Relaxed structures from a DFT study of interstitial H in amorphous In-Ga-Zn oxide (In:Ga:Zn = 1:1:2)

They can include metastable forms and reference structures, such as a clean host or a free molecule. Learned potentials proposed many of the starting structures, and made any amorphous part.

A periodic cell (Ga18In18O90Zn36), relaxed in r2SCAN:
162
Lattice="12.8108 0 0 0 12.8108 0 0 0 12.8108" pbc="T T T"
Ga 1.481 0.216 0.006
Zn 0.259 4.368 0.172
O 6.769 5.196 0.27
O 11.961 5.96 0.352
Ga 3.231 3.227 0.549
Zn 7.325 7.083 0.542
O 3.829 9.091 0.475
O 8.672 10.331 0.63
O 2.438 1.614 0.701
O 2.061 4.654 0.74
Zn 1.899 8.555 0.717
In 4.335 11.286 0.729
Ga 9.104 12.117 0.765
O 5.047 0.475 0.95
O 12.062 2.712 0.958
Ga 6.777 0.846 1.124
O 4.465 6.068 1.415
Ga 11.424 9.844 1.402
Ga 10.474 3.522 1.509
O 0.535 12.537 1.52
O 7.137 2.647 1.618
In 11.551 0.697 1.952
In 5.915 4.487 2.039
Ga 2.736 5.818 2.026
O 10.756 8.229 1.995
Zn 4.96 8.414 1.961
O 4.299 3.198 2.108
O 0.423 9.56 2.069
Zn 3.62 0.993 2.223
Zn 11.507 6.421 2.18
O 1.904 7.422 2.237
O 6.951 7.937 2.164
Zn 7.588 9.884 2.198
O 5.707 10.422 2.243
O 10.715 11.418 2.184
O 8.009 12.736 2.178
O 9.919 2.025 2.377
O 10.259 4.98 2.54
O 3.299 11.792 2.492
In 1.366 11.235 2.935
In 8.165 1.799 3.415
O 7.08 5.282 3.526
Ga 0.675 8.225 3.534
O 2.538 4.904 3.616
Zn 4.835 11.178 3.674
O 12.733 6.419 3.78
Zn 10.043 8.321 3.777
O 8.72 9.761 3.839
O 4.819 8.141 3.894
Zn 9.832 11.432 3.88
O 11.981 0.729 3.996
O 3.045 1.559 4.029
Zn 3.658 3.388 3.971
Zn 9.091 5.011 4.035
In 6.741 7.297 4.221
O 6.303 0.973 4.33
O 2.003 9.319 4.404
Ga 0.969 5.064 4.503
O 0.199 3.397 4.647
O 9.07 0.298 4.718
In 1.041 1.338 4.685
O 11.999 8.659 4.701
O 9.723 6.683 4.812
O 1.296 12.054 4.788
O 8.397 3.352 4.968
Ga 3.452 8.339 5.054
Zn 4.521 0.909 5.223
Zn 6.684 4.218 5.289
O 4.254 11.717 5.349
Zn 10.753 0.984 5.353
O 4.819 3.699 5.478
Ga 7.409 0.134 5.568
O 2.904 6.742 5.645
O 10.279 10.761 5.702
O 7.332 8.492 5.803
Ga 8.508 9.931 5.833
In 11.506 6.634 5.918
O 7.144 11.194 5.875
Zn 4.37 5.593 6.001
O 6.251 6.026 5.986
In 2.324 10.922 6.139
Ga 11.706 9.737 6.191
O 0.57 5.492 6.311
Zn 5.418 10.624 6.544
O 3.829 9.393 6.616
O 0.956 1.674 6.707
In 12.431 3.414 6.689
O 10.619 2.082 6.876
Zn 8.702 2.635 6.875
O 7.421 1.181 7.048
O 0.393 10.383 7.006
O 4.188 1.273 7.102
O 11.132 8.261 7.228
Zn 2.009 6.313 7.331
Zn 6.894 7.347 7.261
O 11.074 5.139 7.425
Zn 4.195 3.199 7.454
O 3.556 4.989 7.753
O 8.817 9.826 7.756
Zn 2.336 1.064 7.88
O 8.086 3.96 8.148
O 2.328 11.835 8.208
Zn 9.367 5.359 8.267
O 5.642 11.318 8.334
In 5.872 0.766 8.412
O 8.486 7.073 8.496
Ga 9.805 8.447 8.498
Zn 3.911 8.669 8.47
Zn 11.317 1.431 8.622
Ga 0.509 11.357 8.562
O 12.531 3.055 8.727
O 2.291 7.625 8.664
O 5.549 7.61 8.664
O 5.435 2.82 8.99
O 11.999 12.521 8.982
Zn 4.495 5.947 9.113
In 7.722 10.927 9.087
O 2.556 2.134 9.456
Ga 6.875 3.794 9.531
In 12.144 4.907 9.547
Zn 3.975 11.55 9.459
O 7.424 0.05 9.693
Zn 0.921 2.355 10.241
O 10.146 5.136 10.171
O 6.179 5.399 10.16
O 0.112 6.652 10.197
In 7.151 7.336 10.209
O 10.519 8.476 10.174
O 3.744 9.694 10.204
O 0.338 10.445 10.172
O 4.699 0.365 10.262
O 10.41 1.691 10.383
Ga 1.879 7.114 10.396
O 7.577 9.349 10.388
Zn 4.144 2.256 10.507
O 9.592 11.404 10.589
Zn 9.574 3.37 10.679
Zn 8.93 0.515 10.824
O 3.395 6.183 10.758
O 7.707 2.915 10.903
Zn 12.324 8.643 10.858
Zn 2.02 10.238 11.128
In 11.613 11.831 11.059
O 12.699 3.635 11.247
Zn 6.213 12.485 11.289
O 0.284 0.649 11.475
Ga 4.88 9.183 11.643
In 9.303 9.509 11.626
O 1.396 8.425 11.684
O 5.807 7.615 11.886
Zn 11.635 1.964 11.971
O 4.372 3.516 11.968
O 8.674 7.32 11.999
O 5.642 10.798 11.996
In 4.89 5.61 12.061
In 10.244 6.005 12.091
O 7.732 0.296 12.424
O 11.441 9.938 12.361
O 2.538 11.599 12.356
Zn 7.707 3.524 12.712
O 9.641 4 12.698
O 10.595 0.18 12.804

A periodic cell (Ga18HIn18O90Zn36, charge -1), relaxed in r2SCAN:
163
Lattice="12.8108 0 0 0 12.8108 0 0 0 12.8108" pbc="T T T"
Ga 1.499 0.229 0.103
O 10.643 0.171 0.094
O 6.787 5.193 0.194
Zn 0.195 4.253 0.336
O 11.885 5.873 0.254
Ga 3.199 3.277 0.546
Zn 7.266 7.1 0.536
O 3.852 9.15 0.563
O 8.792 10.385 0.628
Ga 8.99 12.227 0.554
O 2.424 1.661 0.73
O 1.997 4.667 0.747
Ga 6.755 1.194 0.779
Zn 1.929 8.617 0.767
In 4.405 11.358 0.79
O 5.095 0.507 1.017
O 11.95 2.697 1
O 4.45 5.987 1.332
Ga 11.485 9.879 1.392
Ga 10.305 3.448 1.501
O 0.579 12.579 1.623
O 7.906 0.09 1.907
O 7.177 2.761 1.853
In 11.538 0.653 2.045
In 5.95 4.483 2.003
Ga 2.738 5.822 2.002
O 10.853 8.222 1.957
Zn 5.013 8.577 2.039
O 0.493 9.601 2.018
O 4.291 3.193 2.087
Zn 11.512 6.365 2.113
Zn 7.632 9.977 2.138
Zn 3.658 1.083 2.237
O 1.82 7.379 2.209
O 7.001 8.019 2.157
O 5.77 10.477 2.327
O 10.171 4.993 2.445
O 10.907 11.358 2.356
O 9.934 1.994 2.515
O 3.381 11.882 2.558
In 1.457 11.248 2.985
In 8.081 1.677 3.379
O 7.012 5.358 3.527
Ga 0.585 8.235 3.462
O 2.559 4.907 3.574
Zn 9.967 8.386 3.633
Zn 5.145 11.669 3.64
O 12.693 6.395 3.821
O 4.731 7.909 3.816
Zn 8.989 5.02 3.946
O 8.665 9.837 3.903
Zn 3.671 3.412 3.967
Zn 9.95 11.393 3.961
O 12.019 0.813 4.075
O 3.075 1.58 4.103
In 6.753 7.35 4.217
O 6.205 0.571 4.344
O 1.934 9.3 4.324
O 11.911 8.691 4.614
O 9.03 0.243 4.721
Ga 1.152 5.255 4.697
O 9.45 6.823 4.67
In 1.07 1.385 4.793
O 0.46 3.509 4.806
O 1.373 12.082 4.843
O 8.313 3.33 4.867
Ga 3.341 8.238 4.917
Zn 4.428 0.812 5.322
Zn 10.71 1.014 5.348
Zn 6.687 4.3 5.344
O 4.344 11.618 5.409
O 4.809 3.756 5.498
O 2.683 6.642 5.529
Ga 7.429 0.127 5.684
In 11.354 6.608 5.696
O 7.003 8.745 5.819
O 10.307 10.745 5.782
Ga 8.526 9.938 5.872
Zn 4.31 5.66 5.971
O 6.192 6.125 5.972
In 2.405 10.855 6.118
Ga 11.726 9.663 6.189
Zn 5.512 10.282 6.306
O 7.303 11.284 6.391
O 0.448 5.636 6.465
O 3.765 9.215 6.454
In 12.356 3.525 6.694
O 10.67 4.916 6.737
O 0.809 1.626 6.824
Zn 8.764 2.795 6.752
O 10.582 2.048 6.907
O 7.34 1.407 6.961
O 0.425 10.303 6.987
O 4.154 1.315 7.154
Zn 6.962 7.357 7.244
O 11.164 8.14 7.175
Zn 4.153 3.281 7.411
Zn 1.931 6.481 7.385
O 3.515 5.082 7.725
O 8.856 9.624 7.727
O 7.915 4.195 7.81
Zn 2.281 1.046 7.888
Zn 9.463 5.318 8.157
O 2.354 11.801 8.168
O 5.353 10.656 8.283
In 5.905 0.957 8.399
O 8.533 7.006 8.498
Ga 9.895 8.333 8.508
Zn 4.128 8.884 8.451
Ga 0.553 11.299 8.526
Zn 11.436 1.422 8.557
O 2.488 7.775 8.637
O 12.484 3.204 8.749
O 5.637 7.641 8.66
In 7.414 10.665 8.756
O 5.38 2.932 8.974
O 12.152 12.553 8.996
Zn 4.479 6.064 9.064
Ga 6.88 3.945 9.302
Zn 3.958 11.538 9.39
O 7.372 12.617 9.422
O 2.516 2.037 9.505
In 12.401 4.896 9.892
O 4.774 0.339 10.145
O 10.297 5.111 10.073
O 6.176 5.439 10.134
O 0.265 6.756 10.059
In 7.166 7.356 10.216
O 10.575 8.437 10.188
O 0.386 10.42 10.156
O 10.469 1.587 10.335
Zn 0.878 2.182 10.296
O 3.709 9.715 10.327
Ga 2.008 7.302 10.358
O 7.625 9.372 10.352
Zn 8.925 0.396 10.487
Zn 4.129 2.261 10.492
O 7.864 2.99 10.485
Zn 9.724 3.315 10.54
O 9.735 11.417 10.611
O 3.422 6.245 10.731
Zn 12.365 8.637 10.903
In 11.701 11.824 11.061
Zn 2.022 10.307 11.2
Zn 6.271 12.337 11.15
O 12.769 3.488 11.371
O 0.294 0.609 11.553
In 9.347 9.554 11.572
O 1.425 8.462 11.728
Ga 4.857 9.2 11.716
O 4.228 3.573 11.892
O 5.808 7.642 11.896
In 4.884 5.616 12.024
O 8.654 7.326 11.986
Zn 11.548 1.853 12.052
In 10.103 5.898 12.085
O 5.7 10.781 12.067
O 7.787 0.276 12.151
H 6.343 2.321 12.38
Zn 7.545 3.495 12.372
O 11.505 9.943 12.355
O 2.574 11.639 12.433
O 9.523 3.874 12.619

A periodic cell (Ga18HIn18O90Zn36, charge -1), relaxed in HSE06:
163
Lattice="12.8108 0 0 0 12.8108 0 0 0 12.8108" pbc="T T T"
Ga 1.496 0.221 0.111
O 10.64 0.173 0.11
O 6.771 5.194 0.206
Zn 0.181 4.248 0.328
O 11.858 5.861 0.252
Ga 3.203 3.279 0.545
Zn 7.256 7.106 0.526
O 3.847 9.156 0.557
O 8.786 10.391 0.61
Ga 8.991 12.228 0.551
O 2.446 1.651 0.699
Ga 6.753 1.184 0.797
O 1.983 4.642 0.763
Zn 1.927 8.61 0.76
In 4.395 11.363 0.778
O 11.943 2.689 1.006
O 5.106 0.486 1.058
O 4.43 5.954 1.329
Ga 11.497 9.882 1.394
Ga 10.309 3.441 1.511
O 0.586 12.596 1.639
O 7.923 0.104 1.907
O 7.165 2.759 1.87
In 5.941 4.477 2
Ga 2.721 5.81 2.002
O 10.869 8.235 1.971
Zn 5.015 8.623 2.047
O 0.503 9.609 2.025
In 11.536 0.648 2.051
O 4.284 3.198 2.09
Zn 11.494 6.369 2.111
Zn 7.639 9.967 2.136
Zn 3.637 1.08 2.232
O 1.807 7.368 2.195
O 6.99 8.018 2.157
O 5.777 10.497 2.307
O 10.161 4.988 2.433
O 10.914 11.356 2.355
O 9.943 1.996 2.534
O 3.37 11.872 2.542
In 1.457 11.252 2.983
In 8.089 1.683 3.377
O 7.001 5.372 3.51
Ga 0.592 8.235 3.461
O 2.533 4.908 3.583
Zn 5.148 11.699 3.612
Zn 9.993 8.386 3.656
O 12.685 6.4 3.811
O 4.725 7.953 3.82
Zn 8.989 5.036 3.938
O 8.675 9.832 3.896
Zn 3.648 3.408 3.961
Zn 9.947 11.391 3.959
O 12.019 0.797 4.074
O 3.055 1.578 4.103
In 6.714 7.353 4.207
O 6.209 0.582 4.346
O 1.934 9.299 4.32
O 11.932 8.683 4.631
O 9.025 0.25 4.718
Ga 1.097 5.217 4.66
O 9.509 6.806 4.678
In 1.056 1.378 4.791
O 0.396 3.489 4.787
O 1.376 12.08 4.834
O 8.309 3.336 4.862
Ga 3.339 8.256 4.93
Zn 4.42 0.81 5.322
Zn 10.701 1.034 5.332
Zn 6.676 4.304 5.299
O 4.334 11.62 5.383
O 4.807 3.756 5.477
O 2.727 6.658 5.533
Ga 7.429 0.126 5.677
In 11.374 6.612 5.719
O 7.017 8.73 5.799
O 10.302 10.726 5.775
Ga 8.518 9.936 5.86
Zn 4.324 5.657 5.972
O 6.207 6.123 5.957
In 2.398 10.869 6.112
Ga 11.728 9.664 6.193
Zn 5.499 10.306 6.305
O 0.471 5.624 6.43
O 7.294 11.279 6.361
O 3.748 9.245 6.462
In 12.362 3.525 6.701
O 0.855 1.665 6.807
Zn 8.753 2.797 6.751
O 10.717 4.943 6.791
O 10.588 2.061 6.896
O 7.352 1.388 6.968
O 0.416 10.328 6.984
O 4.184 1.313 7.16
Zn 6.968 7.357 7.236
O 11.162 8.15 7.183
Zn 4.19 3.281 7.396
Zn 1.963 6.455 7.36
O 3.545 5.075 7.727
O 8.841 9.631 7.72
Zn 2.303 1.058 7.892
O 7.946 4.181 7.855
Zn 9.471 5.327 8.18
O 2.354 11.807 8.156
O 5.366 10.65 8.28
In 5.928 0.969 8.409
Zn 4.124 8.875 8.449
O 8.536 7.018 8.507
Ga 9.886 8.35 8.507
Ga 0.556 11.315 8.522
Zn 11.411 1.432 8.562
O 2.501 7.734 8.646
O 12.491 3.205 8.748
O 5.645 7.642 8.656
In 7.408 10.654 8.755
O 5.398 2.935 8.971
O 12.173 12.578 9.002
Zn 4.472 6.074 9.081
Ga 6.882 3.957 9.323
Zn 3.97 11.543 9.371
O 7.381 12.599 9.413
O 2.513 2.023 9.525
In 12.382 4.875 9.904
O 4.793 0.343 10.127
O 10.296 5.1 10.101
O 6.182 5.454 10.141
O 0.267 6.719 10.063
O 0.387 10.432 10.147
In 7.163 7.367 10.215
O 10.576 8.464 10.179
O 10.455 1.593 10.337
Zn 0.868 2.164 10.297
O 7.648 9.371 10.347
O 3.711 9.723 10.317
Ga 2 7.274 10.358
Zn 8.929 0.376 10.495
Zn 4.133 2.272 10.483
O 7.838 2.999 10.517
Zn 9.694 3.309 10.566
O 9.762 11.417 10.623
O 3.422 6.242 10.752
Zn 12.366 8.641 10.894
In 11.717 11.817 11.057
Zn 6.277 12.338 11.147
Zn 2.024 10.296 11.191
O 12.759 3.474 11.368
O 0.287 0.592 11.567
In 9.359 9.561 11.568
O 1.425 8.453 11.713
Ga 4.844 9.204 11.714
O 4.231 3.58 11.896
O 5.802 7.65 11.886
In 4.885 5.617 12.03
O 8.657 7.313 11.984
Zn 11.545 1.838 12.059
In 10.082 5.875 12.1
O 5.673 10.788 12.053
O 7.784 0.272 12.156
H 6.327 2.299 12.404
Zn 7.532 3.493 12.399
O 11.514 9.948 12.36
O 2.56 11.629 12.437
O 9.515 3.864 12.636

A periodic cell (Ga18HIn18O90Zn36, charge +1), relaxed in r2SCAN:
163
Lattice="12.8108 0 0 0 12.8108 0 0 0 12.8108" pbc="T T T"
Ga 1.505 0.202 0.049
O 10.503 0.498 0.321
Zn 0.348 4.198 0.321
O 6.828 5.165 0.266
Ga 9.048 12.123 0.305
Ga 3.316 3.202 0.538
O 11.893 5.711 0.474
Zn 7.387 7.062 0.527
O 3.849 9.047 0.492
O 2.471 1.615 0.686
O 2.15 4.642 0.683
O 8.763 10.308 0.659
In 4.345 11.242 0.749
Zn 1.91 8.562 0.763
O 5.044 0.419 1.044
Ga 6.769 0.811 1.129
O 12.102 2.687 1.144
O 4.487 6.092 1.395
Ga 11.478 9.856 1.413
H 9.516 1.63 1.541
O 7.133 2.611 1.624
Ga 10.617 3.686 1.586
O 0.617 12.545 1.584
O 10.781 8.215 1.933
In 5.929 4.51 2.041
Ga 2.748 5.794 2.018
Zn 4.958 8.275 1.97
O 0.487 9.54 2.024
O 8.153 12.717 2.024
In 11.637 0.627 2.115
O 4.329 3.204 2.123
Zn 7.541 9.858 2.079
Zn 11.524 6.439 2.239
O 1.843 7.357 2.235
O 7.003 7.922 2.159
Zn 3.578 0.955 2.257
O 9.781 2.136 2.337
O 5.692 10.36 2.262
O 10.942 11.345 2.367
O 3.291 11.745 2.511
O 10.386 4.963 2.815
In 1.361 11.2 2.992
Zn 9.339 11.676 3.38
In 8.018 1.915 3.502
O 7.057 5.304 3.545
Ga 0.637 8.239 3.52
O 2.517 4.897 3.593
Zn 10.006 8.509 3.661
Zn 4.814 11.152 3.663
O 12.721 6.465 3.925
O 4.798 7.973 3.896
O 8.642 9.907 3.89
Zn 3.598 3.372 3.969
O 11.876 0.884 4.134
O 3 1.538 4.053
Zn 9.063 5.085 4.174
O 6.215 0.912 4.297
In 6.851 7.363 4.263
O 1.98 9.287 4.389
O 11.896 8.799 4.569
O 8.937 0.359 4.654
Ga 1.113 5.212 4.735
O 9.381 6.958 4.711
In 0.988 1.353 4.782
O 0.427 3.476 4.796
O 1.295 12.052 4.83
O 8.321 3.397 5.017
Ga 3.392 8.233 5.007
Zn 4.436 0.83 5.228
Zn 6.617 4.282 5.284
O 4.307 11.629 5.374
O 4.77 3.765 5.473
Ga 7.339 0.232 5.617
Zn 10.722 0.259 5.567
O 2.729 6.64 5.602
In 11.354 6.659 5.72
O 7.035 8.813 5.84
Ga 8.551 10.11 5.822
O 10.356 11.04 5.778
Zn 4.35 5.66 6.008
O 6.258 6.103 6.018
Ga 11.684 9.808 6.114
In 2.351 10.873 6.145
O 7.251 11.367 6.246
Zn 5.516 10.354 6.382
O 0.406 5.576 6.497
In 12.204 3.382 6.613
O 10.575 4.907 6.623
O 3.788 9.267 6.563
O 0.747 1.541 6.818
O 10.588 1.806 6.844
Zn 8.805 2.628 6.847
O 7.274 1.39 7.01
O 0.396 10.325 6.986
O 4.109 1.295 7.09
O 11.097 8.256 7.088
Zn 6.921 7.461 7.242
Zn 4.217 3.236 7.404
Zn 1.924 6.331 7.413
O 8.869 9.804 7.695
O 3.574 5.035 7.759
Zn 2.26 1.086 7.867
Zn 9.461 5.378 8.104
O 5.441 11.185 8.225
O 2.299 11.816 8.187
In 5.805 0.739 8.358
O 8.359 3.798 8.408
O 8.542 7.058 8.439
Ga 9.858 8.447 8.444
Zn 3.942 8.699 8.467
Ga 0.502 11.301 8.533
Zn 11.343 1.359 8.589
O 12.389 3.135 8.695
O 2.328 7.647 8.701
O 5.609 7.665 8.691
In 7.422 10.753 8.805
O 5.423 2.816 8.974
O 11.967 12.432 9.012
Zn 4.545 5.983 9.099
Zn 3.882 11.531 9.418
O 2.47 2.072 9.505
Ga 6.872 3.742 9.56
O 7.396 12.674 9.555
In 12.377 4.804 9.827
O 10.303 5.152 10.072
O 6.238 5.387 10.129
O 10.601 8.637 10.093
O 4.689 0.332 10.197
Zn 9.532 3.367 10.171
In 7.217 7.327 10.193
O 3.763 9.671 10.236
O 0.395 10.421 10.167
Zn 0.834 2.122 10.316
O 0.193 6.636 10.292
O 7.701 9.356 10.296
O 10.391 1.674 10.353
Ga 1.965 7.152 10.443
Zn 4.106 2.242 10.473
Zn 8.768 0.666 10.631
O 3.477 6.209 10.764
O 7.764 2.847 10.904
Zn 12.38 8.641 10.875
In 11.697 11.788 11.067
Zn 2.056 10.235 11.156
O 9.617 11.64 11.198
Zn 6.174 12.376 11.198
O 12.733 3.451 11.384
O 0.213 0.593 11.575
In 9.357 9.482 11.618
O 1.433 8.433 11.719
Ga 4.886 9.136 11.669
O 4.44 3.483 11.94
O 5.889 7.604 11.881
O 8.751 7.288 11.956
O 5.695 10.734 12.038
Zn 11.453 1.958 12.094
In 4.952 5.585 12.051
In 10.256 5.877 12.069
O 7.598 0.351 12.322
O 11.512 9.928 12.363
O 2.578 11.614 12.352
Zn 7.799 3.486 12.705
O 9.694 3.956 12.789

A periodic cell (Ga18HIn18O90Zn36, charge +1), relaxed in HSE06:
163
Lattice="12.8108 0 0 0 12.8108 0 0 0 12.8108" pbc="T T T"
Ga 1.5 0.191 0.057
Zn 0.311 4.212 0.332
O 6.807 5.166 0.273
Ga 9.057 12.118 0.344
O 10.432 0.574 0.387
O 11.886 5.752 0.43
Ga 3.296 3.21 0.543
Zn 7.366 7.067 0.517
O 3.835 9.059 0.475
O 8.744 10.304 0.635
O 2.48 1.606 0.664
O 2.118 4.627 0.719
In 4.337 11.255 0.728
Zn 1.903 8.545 0.752
O 5.052 0.41 1.063
Ga 6.775 0.8 1.144
O 12.086 2.691 1.166
O 4.465 6.072 1.395
Ga 11.489 9.85 1.405
H 9.562 1.586 1.569
O 7.117 2.602 1.644
Ga 10.583 3.652 1.599
O 0.624 12.554 1.603
O 10.786 8.228 1.938
In 5.914 4.512 2.035
Ga 2.734 5.787 2.031
Zn 4.958 8.329 1.96
O 0.492 9.548 2.031
O 8.133 12.692 2.044
In 11.647 0.622 2.116
O 4.315 3.224 2.123
Zn 7.546 9.857 2.085
Zn 11.506 6.44 2.212
O 1.832 7.351 2.23
O 6.989 7.923 2.156
O 5.688 10.37 2.23
Zn 3.563 0.956 2.25
O 10.916 11.356 2.304
O 9.758 2.129 2.365
O 3.278 11.741 2.483
O 10.355 4.973 2.767
In 1.366 11.197 2.992
Zn 9.352 11.672 3.39
In 8.013 1.917 3.515
O 7.038 5.321 3.528
Ga 0.643 8.239 3.523
O 2.486 4.901 3.616
Zn 4.798 11.16 3.63
Zn 10.032 8.498 3.68
O 12.697 6.468 3.903
O 4.793 8.046 3.887
O 8.664 9.899 3.875
O 2.987 1.547 4.05
Zn 3.59 3.38 3.968
O 11.888 0.825 4.128
Zn 9.052 5.106 4.139
In 6.79 7.368 4.246
O 6.228 0.944 4.322
O 1.985 9.296 4.385
O 11.923 8.806 4.574
O 8.938 0.364 4.657
Ga 1.015 5.146 4.666
O 9.475 6.928 4.727
In 0.976 1.349 4.774
O 0.314 3.44 4.754
O 1.313 12.058 4.816
O 8.323 3.411 5.011
Ga 3.404 8.272 5.02
Zn 4.43 0.842 5.229
Zn 6.622 4.296 5.268
O 4.293 11.644 5.342
O 4.78 3.762 5.459
Ga 7.347 0.229 5.618
Zn 10.714 0.264 5.569
O 2.807 6.686 5.62
In 11.37 6.645 5.749
O 7.084 8.774 5.811
Ga 8.543 10.095 5.805
O 10.348 11.023 5.775
Zn 4.365 5.653 6.015
O 6.269 6.109 5.999
Ga 11.686 9.804 6.112
In 2.347 10.891 6.136
O 7.232 11.347 6.178
O 0.439 5.558 6.437
Zn 5.493 10.416 6.39
In 12.218 3.373 6.638
O 3.791 9.318 6.57
O 10.637 4.917 6.713
O 0.811 1.603 6.793
Zn 8.811 2.636 6.85
O 10.6 1.805 6.853
O 7.313 1.355 7.032
O 0.395 10.346 6.972
O 4.145 1.292 7.103
O 11.099 8.262 7.092
Zn 6.94 7.454 7.232
Zn 4.257 3.234 7.394
Zn 1.956 6.312 7.369
O 8.85 9.812 7.69
O 3.599 5.021 7.762
Zn 2.288 1.098 7.874
Zn 9.469 5.379 8.148
O 5.478 11.215 8.229
O 2.308 11.819 8.173
In 5.839 0.751 8.378
O 8.354 3.802 8.42
Ga 9.852 8.463 8.438
O 8.548 7.067 8.456
Zn 3.939 8.691 8.458
Ga 0.519 11.301 8.522
Zn 11.325 1.361 8.608
O 12.408 3.128 8.715
O 2.351 7.61 8.691
O 5.618 7.668 8.679
In 7.43 10.749 8.82
O 5.44 2.818 8.979
O 12.003 12.444 9.015
Zn 4.539 5.989 9.109
Zn 3.902 11.546 9.407
O 2.464 2.026 9.544
Ga 6.871 3.76 9.573
O 7.423 12.659 9.566
In 12.356 4.778 9.865
O 10.301 5.135 10.11
O 6.24 5.403 10.135
O 10.596 8.67 10.082
O 0.405 10.406 10.143
O 4.72 0.34 10.192
Zn 9.504 3.357 10.195
O 0.203 6.609 10.245
In 7.206 7.343 10.189
O 3.764 9.682 10.219
Zn 0.821 2.103 10.331
O 7.717 9.359 10.299
O 10.384 1.677 10.36
Ga 1.962 7.13 10.424
Zn 4.111 2.245 10.474
Zn 8.794 0.628 10.663
O 3.475 6.204 10.776
O 7.741 2.866 10.92
Zn 12.38 8.616 10.856
In 11.728 11.746 11.038
Zn 2.057 10.213 11.151
O 9.669 11.647 11.238
Zn 6.192 12.382 11.206
O 12.73 3.432 11.402
O 0.183 0.562 11.604
In 9.367 9.487 11.619
O 1.432 8.409 11.701
Ga 4.87 9.141 11.66
O 4.412 3.501 11.946
O 5.874 7.612 11.867
O 8.746 7.288 11.956
O 5.665 10.741 12.017
Zn 11.445 1.94 12.11
In 4.945 5.588 12.055
In 10.215 5.86 12.092
O 7.606 0.34 12.341
O 2.562 11.607 12.344
O 11.528 9.915 12.357
Zn 7.783 3.479 12.726
O 9.676 3.952 12.803
